Relaxed point defects in SrHg3Ti4O12 (Im-3)

Each is one defect in a periodic cell, named by the atoms that it adds and removes. Nearby atoms may have rearranged, and its site needn't be the most stable one. Unless it was free, the lattice is the bulk crystal's, which may come from another functional.

Ti in place of one Sr atom (Hg12O48Sr3Ti17, charge +2), loosely relaxed in r2SCAN:
80
Lattice="-7.7147 -7.7147 0 -7.7147 0 -7.7147 0 -7.7147 -7.7147" pbc="T T T"
O -10.155 -11.586 -13.787
O -13.312 -11.621 -13.648
Ti -9.658 -9.664 -13.574
Ti -13.446 -13.447 -13.281
O -9.466 -7.728 -13.343
O -6.315 -7.728 -13.343
O -11.608 -13.789 -13.055
O -9.289 -13.111 -11.591
Hg -7.756 -11.533 -11.607
O -9.552 -9.879 -11.604
Hg -11.453 -7.752 -11.575
Hg -7.746 -7.722 -11.62
Sr -11.523 -11.553 -11.524
O -13.83 -10.009 -11.501
O -6.012 -5.488 -11.485
O -9.226 -7.648 -9.994
O -11.545 -13.675 -9.944
O -11.663 -9.35 -9.909
O -6.081 -7.701 -9.823
Ti -9.554 -9.675 -9.693
Ti -9.565 -13.54 -9.572
Ti -13.505 -9.646 -9.631
Ti -5.75 -9.592 -9.643
Ti -5.688 -5.852 -9.579
Ti -9.532 -5.725 -9.619
O -9.812 -11.564 -9.485
O -7.794 -2.24 -9.427
O -7.709 -9.846 -9.343
O -7.659 -5.471 -9.292
O -13.108 -11.519 -9.209
O -7.604 -13.45 -9.002
O -9.91 -9.254 -7.809
O -2.282 -9.348 -7.781
O -2.257 -6.067 -7.765
O -9.832 -5.999 -7.783
Hg -11.517 -11.562 -7.721
Hg -7.707 -11.56 -7.705
O -5.591 -9.357 -7.687
O -13.71 -9.118 -7.664
Hg -11.42 -7.755 -7.737
Hg -3.836 -7.754 -7.718
Sr -7.728 -7.722 -7.724
Ti -14.577 -7.318 -7.676
O -5.509 -6.205 -7.657
Hg -7.669 -3.831 -7.717
O -13.084 -6.276 -7.623
O -7.648 -13.556 -6.398
O -7.785 -9.898 -6.166
O -2.304 -3.853 -6.156
O -7.728 -5.565 -6.122
O -5.571 -3.882 -6.003
O -7.862 -2.323 -6.038
Ti -1.884 -5.885 -5.858
Ti -9.639 -9.654 -5.821
Ti -5.793 -9.642 -5.789
Ti -9.57 -5.784 -5.787
Ti -5.746 -5.819 -5.793
Ti -5.828 -2 -5.775
O -9.43 -7.682 -5.664
O -3.996 -1.716 -5.619
O -3.974 -9.401 -5.455
O -6.238 -7.738 -5.438
O -3.877 -6.025 -5.433
O -1.533 -5.386 -4.005
O -1.824 -2.158 -3.968
Hg -11.473 -7.748 -3.879
Hg -7.742 -7.725 -3.855
Sr -3.795 -3.848 -3.925
Hg -7.75 -11.514 -3.839
O -6.024 -5.487 -3.818
O -6.123 -2.29 -3.844
O -9.283 -7.683 -2.307
O -3.834 -6.056 -2.313
O -3.911 -1.624 -2.339
Ti -5.664 -5.74 -2.063
O -6.207 -7.668 -1.876
O -2.262 -3.839 -1.855
Ti -1.881 -1.938 -1.922
O -5.389 -3.882 -1.604
Hg -3.865 -3.869 -0.01

Ti in place of one Sr atom (Hg12O48Sr3Ti17, charge +1, atomic moments summing to 0.9 μB), loosely relaxed in r2SCAN:
80
Lattice="-7.7147 -7.7147 0 -7.7147 0 -7.7147 0 -7.7147 -7.7147" pbc="T T T"
O -10.139 -11.584 -13.79
O -13.296 -11.619 -13.658
Ti -9.659 -9.659 -13.566
Ti -13.446 -13.48 -13.357
O -9.464 -7.726 -13.345
O -6.308 -7.747 -13.264
O -11.574 -13.794 -13.064
O -9.284 -13.102 -11.596
Hg -7.74 -11.543 -11.594
O -9.542 -9.881 -11.612
Hg -11.477 -7.744 -11.579
Hg -7.744 -7.718 -11.593
O -13.704 -13.223 -11.507
Sr -11.549 -11.566 -11.535
O -13.84 -10.029 -11.513
O -9.23 -7.647 -9.989
O -11.529 -13.673 -9.942
O -11.646 -9.369 -9.93
O -6.063 -7.703 -9.81
Ti -9.574 -9.677 -9.693
Ti -9.579 -13.536 -9.582
Ti -13.503 -9.622 -9.63
Ti -5.754 -9.613 -9.637
Ti -5.706 -5.844 -9.615
Ti -9.556 -5.723 -9.621
O -9.821 -11.555 -9.478
O -7.788 -2.224 -9.407
O -7.718 -9.837 -9.338
O -7.648 -5.479 -9.302
O -13.115 -11.528 -9.219
O -7.611 -13.43 -9.042
O -2.286 -9.331 -7.782
O -9.93 -9.231 -7.805
O -2.231 -6.072 -7.762
O -9.816 -5.999 -7.78
Hg -11.542 -11.569 -7.726
Hg -7.709 -11.56 -7.719
O -5.596 -9.368 -7.685
O -13.65 -9.129 -7.662
Hg -11.464 -7.744 -7.734
Sr -7.715 -7.718 -7.725
Hg -3.855 -7.748 -7.714
Ti -14.693 -7.342 -7.667
O -5.499 -6.199 -7.656
Hg -7.656 -3.843 -7.722
O -13.058 -6.238 -7.637
O -7.666 -13.495 -6.332
O -7.793 -9.902 -6.17
O -2.317 -3.848 -6.158
O -7.718 -5.557 -6.122
O -7.855 -2.299 -6.062
O -5.575 -3.879 -6
Ti -9.651 -9.653 -5.809
Ti -5.796 -9.661 -5.79
Ti -1.883 -5.876 -5.848
Ti -9.58 -5.79 -5.785
Ti -5.756 -5.82 -5.787
Ti -5.821 -1.988 -5.773
O -9.41 -7.686 -5.658
O -3.987 -1.71 -5.592
O -3.974 -9.398 -5.451
O -6.229 -7.741 -5.451
O -3.872 -6.016 -5.433
O -1.551 -5.373 -3.987
O -1.812 -2.165 -3.959
Hg -11.494 -7.739 -3.871
Hg -7.734 -7.722 -3.859
Sr -3.824 -3.849 -3.91
Hg -7.732 -11.539 -3.849
O -6.014 -5.503 -3.805
O -6.123 -2.312 -3.828
O -9.289 -7.682 -2.299
O -3.805 -6.044 -2.318
O -3.907 -1.625 -2.338
O -6.158 -7.695 -1.985
Ti -5.672 -5.776 -2.022
Ti -1.882 -1.932 -1.921
O -2.254 -3.832 -1.836
O -5.385 -3.878 -1.609
Hg -3.867 -3.874 -0.007

Ti in place of one Hg atom (Hg11O48Sr4Ti17, charge +2), loosely relaxed in r2SCAN:
80
Lattice="-7.7147 -7.7147 0 -7.7147 0 -7.7147 0 -7.7147 -7.7147" pbc="T T T"
O -12.982 -11.644 -13.831
Ti -13.443 -13.502 -13.558
Ti -9.652 -9.651 -13.537
O -6.072 -7.718 -13.358
O -11.551 -9.51 -13.203
O -9.185 -7.721 -13.175
O -11.597 -13.832 -13.024
O -13.992 -10.224 -11.656
O -13.987 -12.886 -11.57
Sr -11.59 -11.574 -11.577
O -9.395 -9.998 -11.571
Hg -7.723 -7.689 -11.574
Hg -3.873 -7.722 -11.551
O -9.445 -13.186 -11.52
O -9.149 -5.221 -11.431
O -11.644 -9.354 -10.128
O -6.205 -7.612 -10.023
O -11.663 -13.604 -9.924
O -9.454 -7.631 -9.832
Ti -9.684 -13.527 -9.677
Ti -13.57 -9.696 -9.698
Ti -5.826 -9.671 -9.706
Ti -9.652 -9.636 -9.711
Ti -5.824 -5.736 -9.651
Ti -9.613 -5.754 -9.643
O -7.756 -9.773 -9.462
O -13.3 -11.507 -9.395
O -7.784 -13.164 -9.326
O -10.091 -11.501 -9.337
O -7.744 -2.026 -9.285
O -7.764 -5.492 -9.091
Hg -7.744 -11.584 -7.839
O -5.66 -9.372 -7.772
O -13.17 -9.218 -7.809
Hg -11.575 -7.713 -7.782
Hg -3.881 -7.737 -7.794
Hg -11.565 -11.567 -7.725
O -9.746 -9.371 -7.677
O -2.233 -9.239 -7.669
Sr -7.717 -7.711 -7.744
O -5.502 -6.205 -7.733
O -13.406 -6.056 -7.733
Hg -7.711 -3.85 -7.682
O -9.995 -6.205 -7.602
O -2.115 -6.069 -7.622
O -5.375 -3.931 -6.159
O -7.678 -2.212 -6.244
O -7.693 -5.694 -6.054
O -7.665 -10.328 -6.028
O -9.843 -3.914 -5.959
O -7.69 -13.038 -5.87
O -2.203 -3.92 -5.861
Ti -9.696 -9.667 -5.846
Ti -5.718 -9.644 -5.839
Ti -9.611 -5.775 -5.766
Ti -5.797 -5.8 -5.797
Ti -1.968 -5.804 -5.808
Ti -5.778 -1.875 -5.827
O -6.024 -7.822 -5.603
O -3.812 -1.778 -5.525
O -9.197 -7.845 -5.429
O -3.809 -6.108 -5.312
Ti -7.738 -11.612 -4.403
O -6.029 -2.236 -3.975
Hg -7.716 -7.742 -3.857
O -6.042 -5.413 -3.915
Hg -7.723 -3.858 -3.875
Sr -3.869 -3.849 -3.87
Hg -3.877 -7.711 -3.84
O -1.436 -2.507 -3.801
O -3.872 -1.634 -2.383
O -6.2 -7.655 -2.308
O -3.897 -5.891 -2.197
O -9.454 -7.679 -2.102
Ti -5.776 -5.769 -1.967
Ti -1.87 -1.961 -1.99
O -5.575 -3.796 -1.815
O -2.353 -3.786 -1.546
Sr -7.726 -7.698 -0.042
Hg -3.854 -3.851 -0.023
